Relaxed structures: Fm-3m Cu(111) on P21/c GeS2(001)

20 cells of Cu(111) on 1 of GeS2(001), with [2-31] along [100]; the film is strained by +2.4% and −4.2% in the plane and +0.7% along its normal. The learned potential PET-MAD placed the film on the substrate, for up to three pairs of terminations. DFT then relaxed up to 6 Å on each side of the interface, with the rest of the substrate held and the rest of the film rigid, and the same atoms of each slab alone.

The interface (Cu120Ge32S64), relaxed in r2SCAN+rVV10:
216
Lattice="6.7167 0 0 0 16.1174 0 0 0 46.08" pbc="T T F"
S 4.19 5.237 6.677
S 0.811 5.28 6.684
S 2.165 1.76 6.831
S 5.541 8.606 6.959
S 1.497 14.319 7.035
S 4.841 12.149 7.111
S 1.433 10.85 8.021
S 4.791 15.656 7.95
Ge 2.595 16.022 7.985
Ge 5.853 4.895 8.1
Ge 2.499 5.55 8.084
Ge 5.955 10.474 8.09
Ge 1.343 2.411 8.808
Ge 1.462 12.935 8.768
Ge 4.803 13.602 8.786
S 5.87 2.808 8.863
Ge 4.719 7.967 8.94
S 2.524 7.586 8.982
S 2.47 4.095 9.748
S 5.807 6.244 9.864
S 1.758 0.553 9.957
S 5.147 9.828 10.076
S 3.112 13.293 10.193
S 6.496 13.305 10.177
S 0.726 2.716 12.489
S 4.127 2.712 12.47
S 2.064 6.241 12.564
S 5.468 15.525 12.746
S 1.42 9.818 12.762
S 4.747 11.985 12.921
Ge 2.501 8.097 13.705
S 4.699 8.467 13.652
S 1.357 13.26 13.806
Ge 2.426 2.441 13.875
Ge 5.768 3.103 13.907
Ge 5.881 13.653 13.884
Ge 1.376 11.161 14.527
S 5.787 5.201 14.628
Ge 1.264 5.595 14.55
Ge 4.718 10.5 14.559
Ge 4.643 0.039 14.729
S 2.446 0.409 14.781
S 2.397 3.926 15.512
S 5.724 1.759 15.671
S 1.676 7.466 15.687
S 6.418 10.775 15.944
S 5.081 14.3 15.87
S 3.017 10.771 15.964
S 0.641 5.343 18.219
S 4.042 5.347 18.2
S 1.978 1.818 18.294
S 5.383 8.651 18.476
S 1.335 14.358 18.492
S 4.662 12.191 18.651
S 4.613 15.709 19.382
Ge 2.416 16.079 19.435
S 1.271 10.916 19.535
Ge 5.683 4.956 19.637
Ge 2.341 5.618 19.605
Ge 5.795 10.523 19.613
Ge 1.178 2.464 20.28
Ge 1.291 13.015 20.257
Ge 4.633 13.676 20.288
S 5.702 2.857 20.358
S 2.36 7.65 20.511
Ge 4.558 8.02 20.458
S 2.312 4.132 21.242
S 1.59 0.592 21.417
S 5.638 6.3 21.401
S 4.995 9.876 21.6
S 2.931 13.405 21.693
S 6.332 13.402 21.674
S 1.211 9.658 24.075
S 4.553 12.067 24.147
S 5.286 15.644 24.09
S 1.864 6.018 24.297
S 2.727 2.361 24.438
S 5.952 3.794 24.476
S 4.444 8.41 24.939
S 1.048 13.303 25.078
Ge 2.264 7.963 25.204
Ge 5.572 13.794 25.241
Ge 3.387 0.154 25.44
Ge 0.448 1.836 25.718
Ge 4.454 10.504 25.679
Ge 1.098 11.176 25.68
Ge 4.153 3.425 25.811
Ge 0.147 5.533 25.891
S 4.717 1.55 26.986
S 6.181 10.514 27.123
S 2.848 11.191 27.135
S 4.126 5.176 27.307
S 4.737 14.07 27.337
S 1.057 3.551 27.355
S 1.734 7.965 27.41
S 1.183 15.89 27.516
Cu 2.723 5.629 29.125
Cu 3.8 12.869 29.142
Cu 6.176 13.688 29.114
Cu 6.421 0.012 29.192
Cu 2.119 0.814 29.214
Cu 4.434 1.62 29.197
Cu 0.067 2.411 29.166
Cu 2.434 3.21 29.183
Cu 4.762 4.037 29.189
Cu 0.379 4.803 29.218
Cu 5.115 6.443 29.175
Cu 0.685 7.187 29.229
Cu 3.162 8.023 29.173
Cu 5.457 8.845 29.221
Cu 1.113 9.607 29.2
Cu 3.457 10.441 29.228
Cu 5.834 11.271 29.208
Cu 1.456 12.053 29.25
Cu 1.794 14.447 29.152
Cu 4.091 15.321 29.219
Cu 5.077 0.314 31.235
Cu 0.698 1.121 31.25
Cu 3.053 1.929 31.227
Cu 5.415 2.738 31.213
Cu 3.389 4.341 31.235
Cu 1.396 5.931 31.223
Cu 3.727 6.75 31.227
Cu 6.085 7.559 31.247
Cu 4.065 9.17 31.24
Cu 4.415 11.592 31.224
Cu 0.041 12.415 31.223
Cu 2.421 13.21 31.214
Cu 4.763 14.01 31.226
Cu 0.382 14.814 31.227
Cu 1.05 3.521 31.265
Cu 5.749 5.146 31.251
Cu 1.727 8.354 31.251
Cu 6.439 9.981 31.255
Cu 2.055 10.767 31.27
Cu 2.731 15.625 31.26
Cu 3.695 0.632 33.308
Cu 6.033 1.437 33.303
Cu 1.677 2.234 33.312
Cu 4.03 3.042 33.298
Cu 6.376 3.85 33.308
Cu 2.01 4.653 33.308
Cu 4.362 5.463 33.299
Cu 0.001 6.269 33.304
Cu 2.347 7.069 33.305
Cu 4.697 7.878 33.297
Cu 0.33 8.688 33.306
Cu 2.686 9.487 33.315
Cu 5.032 10.298 33.302
Cu 0.663 11.114 33.307
Cu 3.019 11.91 33.292
Cu 5.373 12.715 33.296
Cu 1.015 13.518 33.291
Cu 3.366 14.324 33.301
Cu 5.708 15.133 33.301
Cu 1.34 15.936 33.299
Cu 6.677 0.144 35.367
Cu 2.312 0.95 35.367
Cu 4.662 1.756 35.367
Cu 0.296 2.562 35.367
Cu 2.647 3.368 35.367
Cu 4.998 4.174 35.367
Cu 0.632 4.98 35.367
Cu 2.983 5.785 35.367
Cu 5.334 6.591 35.367
Cu 0.968 7.397 35.367
Cu 3.319 8.203 35.367
Cu 5.67 9.009 35.367
Cu 1.304 9.815 35.367
Cu 3.655 10.621 35.367
Cu 6.006 11.427 35.367
Cu 1.64 12.232 35.367
Cu 3.991 13.038 35.367
Cu 6.342 13.844 35.367
Cu 1.976 14.65 35.367
Cu 4.327 15.456 35.367
Cu 5.286 0.464 37.411
Cu 0.92 1.27 37.411
Cu 3.271 2.076 37.411
Cu 5.622 2.882 37.411
Cu 1.256 3.688 37.411
Cu 3.607 4.494 37.411
Cu 5.958 5.3 37.411
Cu 1.592 6.105 37.411
Cu 3.943 6.911 37.411
Cu 6.294 7.717 37.411
Cu 1.928 8.523 37.411
Cu 4.279 9.329 37.411
Cu 6.63 10.135 37.411
Cu 2.264 10.941 37.411
Cu 4.615 11.746 37.411
Cu 0.249 12.552 37.411
Cu 2.599 13.358 37.411
Cu 4.95 14.164 37.411
Cu 0.585 14.97 37.411
Cu 2.935 15.776 37.411
Cu 3.896 0.782 39.45
Cu 6.247 1.587 39.45
Cu 1.881 2.393 39.45
Cu 4.232 3.199 39.45
Cu 6.583 4.005 39.45
Cu 2.217 4.811 39.45
Cu 4.568 5.617 39.45
Cu 0.202 6.423 39.45
Cu 2.553 7.229 39.45
Cu 4.904 8.034 39.45
Cu 0.538 8.84 39.45
Cu 2.889 9.646 39.45
Cu 5.24 10.452 39.45
Cu 0.874 11.258 39.45
Cu 3.225 12.064 39.45
Cu 5.575 12.87 39.45
Cu 1.21 13.675 39.45
Cu 3.561 14.481 39.45
Cu 5.911 15.287 39.45
Cu 1.545 16.093 39.45

The strained slab of Fm-3m Cu(111) alone (Cu120), relaxed in r2SCAN+rVV10:
120
Lattice="6.7167 0 0 0 16.1174 0 0 0 24" pbc="T T F"
Cu 2.091 0.794 6.861
Cu 4.442 1.601 6.86
Cu 0.077 2.406 6.86
Cu 2.428 3.212 6.86
Cu 4.778 4.019 6.86
Cu 0.412 4.824 6.86
Cu 2.763 5.63 6.86
Cu 5.114 6.436 6.86
Cu 0.749 7.242 6.86
Cu 3.099 8.048 6.86
Cu 5.45 8.854 6.86
Cu 1.085 9.659 6.86
Cu 3.435 10.466 6.86
Cu 5.786 11.271 6.86
Cu 1.421 12.076 6.86
Cu 3.772 12.883 6.859
Cu 6.122 13.689 6.86
Cu 1.756 14.494 6.86
Cu 4.106 15.301 6.86
Cu 6.457 16.106 6.86
Cu 5.068 0.312 8.906
Cu 0.703 1.118 8.906
Cu 3.054 1.923 8.906
Cu 5.405 2.73 8.905
Cu 1.039 3.535 8.906
Cu 3.39 4.341 8.906
Cu 5.74 5.147 8.906
Cu 1.374 5.953 8.906
Cu 3.725 6.759 8.906
Cu 6.076 7.565 8.906
Cu 1.71 8.37 8.906
Cu 4.061 9.176 8.906
Cu 6.412 9.983 8.905
Cu 2.046 10.788 8.906
Cu 4.397 11.594 8.906
Cu 0.032 12.4 8.906
Cu 2.383 13.205 8.905
Cu 4.734 14.012 8.905
Cu 0.368 14.818 8.905
Cu 2.718 15.623 8.906
Cu 3.681 0.635 10.96
Cu 6.032 1.441 10.96
Cu 1.666 2.247 10.96
Cu 4.017 3.053 10.96
Cu 6.368 3.859 10.96
Cu 2.002 4.664 10.96
Cu 4.353 5.47 10.96
Cu 6.704 6.276 10.96
Cu 2.338 7.082 10.96
Cu 4.689 7.888 10.96
Cu 0.323 8.694 10.96
Cu 2.674 9.499 10.96
Cu 5.024 10.305 10.96
Cu 0.658 11.111 10.96
Cu 3.009 11.917 10.96
Cu 5.361 12.723 10.96
Cu 0.995 13.529 10.959
Cu 3.346 14.334 10.96
Cu 5.697 15.141 10.96
Cu 1.33 15.946 10.96
Cu 6.664 0.154 13.021
Cu 2.298 0.96 13.021
Cu 4.649 1.766 13.021
Cu 0.283 2.571 13.021
Cu 2.634 3.377 13.021
Cu 4.984 4.183 13.021
Cu 0.619 4.989 13.021
Cu 2.97 5.795 13.021
Cu 5.32 6.601 13.021
Cu 0.955 7.407 13.021
Cu 3.305 8.213 13.021
Cu 5.656 9.018 13.021
Cu 1.29 9.824 13.021
Cu 3.641 10.63 13.021
Cu 5.992 11.436 13.021
Cu 1.626 12.242 13.021
Cu 3.977 13.048 13.021
Cu 6.328 13.854 13.021
Cu 1.962 14.659 13.021
Cu 4.313 15.465 13.021
Cu 5.272 0.474 15.065
Cu 0.907 1.28 15.065
Cu 3.257 2.085 15.065
Cu 5.608 2.891 15.065
Cu 1.242 3.697 15.065
Cu 3.593 4.503 15.065
Cu 5.944 5.309 15.065
Cu 1.578 6.115 15.065
Cu 3.929 6.921 15.065
Cu 6.28 7.726 15.065
Cu 1.914 8.532 15.065
Cu 4.265 9.338 15.065
Cu 6.616 10.144 15.065
Cu 2.25 10.95 15.065
Cu 4.601 11.756 15.065
Cu 0.235 12.562 15.065
Cu 2.586 13.368 15.065
Cu 4.937 14.173 15.065
Cu 0.571 14.979 15.065
Cu 2.922 15.785 15.065
Cu 3.883 0.791 17.104
Cu 6.233 1.597 17.104
Cu 1.868 2.403 17.104
Cu 4.218 3.209 17.104
Cu 6.569 4.014 17.104
Cu 2.203 4.82 17.104
Cu 4.554 5.626 17.104
Cu 0.188 6.432 17.104
Cu 2.539 7.238 17.104
Cu 4.89 8.044 17.104
Cu 0.524 8.85 17.104
Cu 2.875 9.655 17.104
Cu 5.226 10.461 17.104
Cu 0.86 11.267 17.104
Cu 3.211 12.073 17.104
Cu 5.562 12.879 17.104
Cu 1.196 13.685 17.104
Cu 3.547 14.491 17.104
Cu 5.898 15.297 17.104
Cu 1.532 16.102 17.104
